Relaxed crystal structures

V2W3O12 (Pbcn), relaxed in r2SCAN+U:
{"group": "Pnca", "cell": {"a": 9.435, "b": 12.972, "c": 9.355}, "sites": [["V", "8d", 0.4655, 0.3804, 0.25], ["W", "4c", 0.25, 0, 0.4759], ["W", "8d", 0.1201, 0.3554, 0.3988], ["O", "8d", 0.095, 0.1415, 0.0873], ["O", "8d", 0.1215, 0.0627, 0.3684], ["O", "8d", 0.0095, 0.2596, 0.3226], ["O", "8d", 0.3335, 0.4065, 0.086], ["O", "8d", 0.076, 0.4765, 0.3238], ["O", "8d", 0.302, 0.3292, 0.3636]]}

V2W2O11 (P212121), relaxed in r2SCAN+U:
{"group": "P2_12_12_1", "cell": {"a": 23.839, "b": 5.404, "c": 6.592}, "sites": [["W", "4a", 0.0283, 0.1728, 0.4228], ["V", "4a", 0.0951, 0.6745, 0.7503], ["W", "4a", 0.1524, 0.2136, 0.073], ["V", "4a", 0.2036, 0.7183, 0.398], ["O", "4a", 0.9942, 0.0024, 0.2286], ["O", "4a", 0.0714, 0.4429, 0.6159], ["O", "4a", 0.0606, 0.9311, 0.5582], ["O", "4a", 0.1215, 0.0211, 0.8952], ["O", "4a", 0.1306, 0.5195, 0.9446], ["O", "4a", 0.1944, 0.4454, 0.2903], ["O", "4a", 0.1845, 0.9448, 0.229], ["O", "4a", 0.0949, 0.236, 0.2578], ["O", "4a", 0.0313, 0.7317, 0.9076], ["O", "4a", 0.1622, 0.7391, 0.6084], ["O", "4a", 0.2253, 0.2433, 0.9473]]}

V2WO8 (P212121), relaxed in r2SCAN+U:
{"group": "P2_12_12_1", "cell": {"a": 17.646, "b": 5.43, "c": 6.634}, "sites": [["V", "4a", 0.0438, 0.1729, 0.4179], ["W", "4a", 0.1181, 0.715, 0.7416], ["V", "4a", 0.1871, 0.2218, 0.0623], ["O", "4a", 0.0096, 0.9504, 0.2847], ["O", "4a", 0.0768, 0.5274, 0.5615], ["O", "4a", 0.0924, 0.0199, 0.6083], ["O", "4a", 0.1743, 0.9488, 0.9575], ["O", "4a", 0.1623, 0.4465, 0.8925], ["O", "4a", 0.0405, 0.7392, 0.9238], ["O", "4a", 0.13, 0.2517, 0.27], ["O", "4a", 0.2179, 0.743, 0.6176]]}

VWO5 (Pnma), relaxed in r2SCAN+U:
{"group": "Pnma", "cell": {"a": 7.471, "b": 6.828, "c": 8.177}, "sites": [["V", "4c", 0.1643, 0.25, 0.2378], ["W", "4c", 0.8753, 0.25, 0.8838], ["O", "4c", 0.6904, 0.25, 0.0181], ["O", "4c", 0.0708, 0.25, 0.0081], ["O", "8d", 0.1281, 0.5375, 0.2424], ["O", "4c", 0.3776, 0.25, 0.2038]]}

V2WO8 (P212121), relaxed in r2SCAN+U:
{"group": "P2_12_12_1", "cell": {"a": 17.637, "b": 5.359, "c": 6.608}, "sites": [["W", "4a", 0.0395, 0.1837, 0.4323], ["V", "4a", 0.126, 0.6944, 0.7281], ["V", "4a", 0.1881, 0.2165, 0.0559], ["O", "4a", 0.0056, 0.9346, 0.2796], ["O", "4a", 0.0802, 0.5258, 0.5598], ["O", "4a", 0.0929, 0.0109, 0.6139], ["O", "4a", 0.1782, 0.9423, 0.9538], ["O", "4a", 0.1591, 0.443, 0.8856], ["O", "4a", 0.043, 0.7393, 0.913], ["O", "4a", 0.1331, 0.2406, 0.269], ["O", "4a", 0.2154, 0.7317, 0.6052]]}

V2WO8 (P21/c), relaxed in r2SCAN+U:
{"group": "P2_1/a", "cell": {"a": 17.95, "b": 5.408, "c": 6.581, "beta": 100.22}, "sites": [["V", "4e", 0.2076, 0.1678, 0.1468], ["W", "4e", 0.1309, 0.7109, 0.4319], ["V", "4e", 0.062, 0.2179, 0.7245], ["O", "4e", 0.2401, 0.9405, 0.0295], ["O", "4e", 0.1738, 0.5219, 0.2746], ["O", "4e", 0.1585, 0.017, 0.3166], ["O", "4e", 0.0743, 0.9432, 0.6244], ["O", "4e", 0.0841, 0.443, 0.5602], ["O", "4e", 0.2077, 0.7314, 0.6562], ["O", "4e", 0.1212, 0.2484, 0.9571], ["O", "4e", 0.0322, 0.7449, 0.2497]]}

V2W2O11 (P21/c), relaxed in r2SCAN+U:
{"group": "P2_1/a", "cell": {"a": 23.876, "b": 5.395, "c": 6.557, "beta": 92.87}, "sites": [["W", "4e", 0.2788, 0.168, 0.1769], ["V", "4e", 0.3444, 0.6694, 0.5189], ["W", "4e", 0.4034, 0.2104, 0.8498], ["V", "4e", 0.4541, 0.716, 0.1893], ["O", "4e", 0.2437, -0.0003, 0.976], ["O", "4e", 0.3213, 0.4349, 0.3811], ["O", "4e", 0.3098, 0.9234, 0.3191], ["O", "4e", 0.372, 0.0169, 0.6677], ["O", "4e", 0.3804, 0.5162, 0.7212], ["O", "4e", 0.445, 0.4428, 0.0777], ["O", "4e", 0.4376, 0.9448, 0.0132], ["O", "4e", 0.3458, 0.2275, 0.0269], ["O", "4e", 0.2813, 0.7289, 0.664], ["O", "4e", 0.4109, 0.737, 0.3872], ["O", "4e", 0.4756, 0.2464, 0.7274]]}

V2W3O14 (P21/c), relaxed in r2SCAN+U:
{"group": "P2_1/a", "cell": {"a": 30.574, "b": 5.391, "c": 6.566, "beta": 100.67}, "sites": [["W", "4e", 0.279, 0.1761, 0.1856], ["W", "4e", 0.3237, 0.6724, 0.5702], ["V", "4e", 0.3774, 0.1733, 0.9415], ["W", "4e", 0.4227, 0.7125, 0.3039], ["V", "4e", 0.4639, 0.2178, 0.667], ["O", "4e", 0.254, 0.9262, 0.0284], ["O", "4e", 0.2966, 0.4987, 0.3525], ["O", "4e", 0.305, 0.0017, 0.4065], ["O", "4e", 0.3582, 0.9406, 0.7918], ["O", "4e", 0.3493, 0.43, 0.7292], ["O", "4e", 0.398, 0.5174, 0.1063], ["O", "4e", 0.4057, 0.0177, 0.1612], ["O", "4e", 0.4563, 0.9444, 0.551], ["O", "4e", 0.4501, 0.447, 0.4841], ["O", "4e", 0.377, 0.7327, 0.4493], ["O", "4e", 0.327, 0.2234, 0.0618], ["O", "4e", 0.2762, 0.7251, 0.6967], ["O", "4e", 0.4298, 0.2393, 0.8452], ["O", "4e", 0.4805, 0.7453, 0.2171]]}

V2W3O14 (Pmmn), relaxed in r2SCAN+U:
{"group": "Pmmn", "origin": 2, "cell": {"a": 33.927, "b": 3.728, "c": 4}, "sites": [["V", "4f", 0.0334, 0.25, 0.9013], ["W", "4f", 0.1396, 0.25, 0.0716], ["W", "2a", 0.25, 0.25, 0.9268], ["O", "4f", 0.034, 0.25, 0.5059], ["O", "4f", 0.9769, 0.25, 0.0097], ["O", "4f", 0.0843, 0.25, 0], ["O", "4f", 0.14, 0.25, 0.5066], ["O", "4f", 0.1391, 0.75, 1.0032], ["O", "4f", 0.1948, 0.25, -0.0013], ["O", "2a", 0.25, 0.25, 0.492], ["O", "2b", 0.25, 0.75, -0.0043]]}

V2W3O14 (P21/m), relaxed in r2SCAN+U:
{"group": "P2_1/m", "cell": {"a": 5.431, "b": 33.926, "c": 5.412, "beta": 93.4}, "sites": [["V", "4f", 0.0754, 0.0337, 0.172], ["V", "4f", 0.5754, 0.0337, 0.6716], ["W", "4f", 0.1748, 0.1398, 0.1026], ["W", "4f", 0.681, 0.1399, 0.6136], ["W", "2e", 0.0696, 0.25, 0.1414], ["W", "2e", 0.5758, 0.25, 0.6525], ["O", "4f", 0.8759, 0.034, 0.3738], ["O", "4f", 0.3759, 0.0342, 0.8735], ["O", "4f", 0.1293, 0.9768, 0.1207], ["O", "4f", 0.6291, 0.9769, 0.621], ["O", "4f", 0.1259, 0.0848, 0.1284], ["O", "4f", 0.6262, 0.0848, 0.6266], ["O", "4f", 0.352, 0.1403, 0.8436], ["O", "4f", 0.9265, 0.1402, 0.4199], ["O", "4f", 0.4221, 0.1393, 0.344], ["O", "4f", 0.8525, 0.1394, 0.9146], ["O", "4f", 0.125, 0.1949, 0.1293], ["O", "4f", 0.6254, 0.1949, 0.6261], ["O", "2e", 0.3996, 0.25, 0.9121], ["O", "2e", 0.8237, 0.25, 0.3345], ["O", "2e", 0.328, 0.25, 0.4121], ["O", "2e", 0.8991, 0.25, 0.84]]}

V2W3O14 (P2/c), relaxed in r2SCAN+U:
{"group": "P2/c", "cell": {"a": 8.015, "b": 3.996, "c": 17.022, "beta": 107.28}, "sites": [["V", "4g", 0.0868, 0.5964, 0.0924], ["W", "4g", 0.2847, 0.5762, 0.9169], ["W", "2f", 0.5, 0.4253, 0.25], ["O", "4g", 0.8509, 0.4999, 0.0059], ["O", "4g", 0.942, 0.5085, 0.1539], ["O", "4g", 0.2915, 0.5004, 0.1656], ["O", "4g", 0.3783, 0.4866, 0.3299], ["O", "2b", 0.5, 0.5, 0], ["O", "4g", 0.0881, 0.9931, 0.0899], ["O", "4g", 0.2909, 0.0112, 0.9194], ["O", "2f", 0.5, 0.9895, 0.25]]}
